Relaxed structures from a DFT study of these cases:
- bulk tetragonal (P4mm) BaTiO3; at -2% biaxial strain in its (001) plane
- bulk fcc Pt; stress-free
- a shorted capacitor of tetragonal (P4mm) BaTiO3 (001) between Pt(001) electrodes; 17 cation planes thick, ending in TiO2, at -2% biaxial strain, fcc Pt strained to fit the film, abrupt single-domain model

They can include metastable forms, forms that only their symmetry keeps from distorting, and reference structures, such as a clean host or a free molecule. Many lattices were held, and may come from another functional. Learned potentials proposed many of the starting structures, and made any amorphous part.

A periodic stack of film and electrode (8 Ba, 26 O, 10 Pt and 9 Ti atoms), relaxed in r2SCAN+rVV10 with its third lattice vector free:
53
Lattice="3.8859 0 0 0 3.8859 0 0 0 45.4892" pbc="T T T"
Ba 0 0 0.027
O 1.943 0 2.008
O 0 1.943 2.008
Ti 1.943 1.943 2.177
O 1.943 1.943 4.017
Ba 0 0 4.172
O 1.943 0 6.162
O 0 1.943 6.162
Ti 1.943 1.943 6.333
O 1.943 1.943 8.171
Ba 0 0 8.324
O 1.943 0 10.313
O 0 1.943 10.313
Ti 1.943 1.943 10.484
O 1.943 1.943 12.322
Ba 0 0 12.478
O 1.943 0 14.469
O 0 1.943 14.469
Ti 1.943 1.943 14.639
O 1.943 1.943 16.479
Ba 0 0 16.635
O 1.943 0 18.63
O 0 1.943 18.63
Ti 1.943 1.943 18.802
O 1.943 1.943 20.641
Ba 0 0 20.798
O 1.943 0 22.794
O 0 1.943 22.794
Ti 1.943 1.943 22.967
O 1.943 1.943 24.808
Ba 0 0 24.958
O 1.943 0 26.947
O 0 1.943 26.947
Ti 1.943 1.943 27.116
O 1.943 1.943 28.973
Ba 0 0 29.093
O 1.943 0 30.983
O 0 1.943 30.983
Ti 1.943 1.943 31.18
Pt 1.943 0 33.185
Pt 0 1.943 33.185
Pt 1.943 1.943 35.214
Pt 0 0 35.26
Pt 1.943 0 37.243
Pt 0 1.943 37.243
Pt 0 0 39.234
Pt 1.943 1.943 39.271
Pt 1.943 0 41.296
Pt 0 1.943 41.296
O 1.943 0 43.415
O 0 1.943 43.415
Ti 1.943 1.943 43.492
O 1.943 1.943 45.352
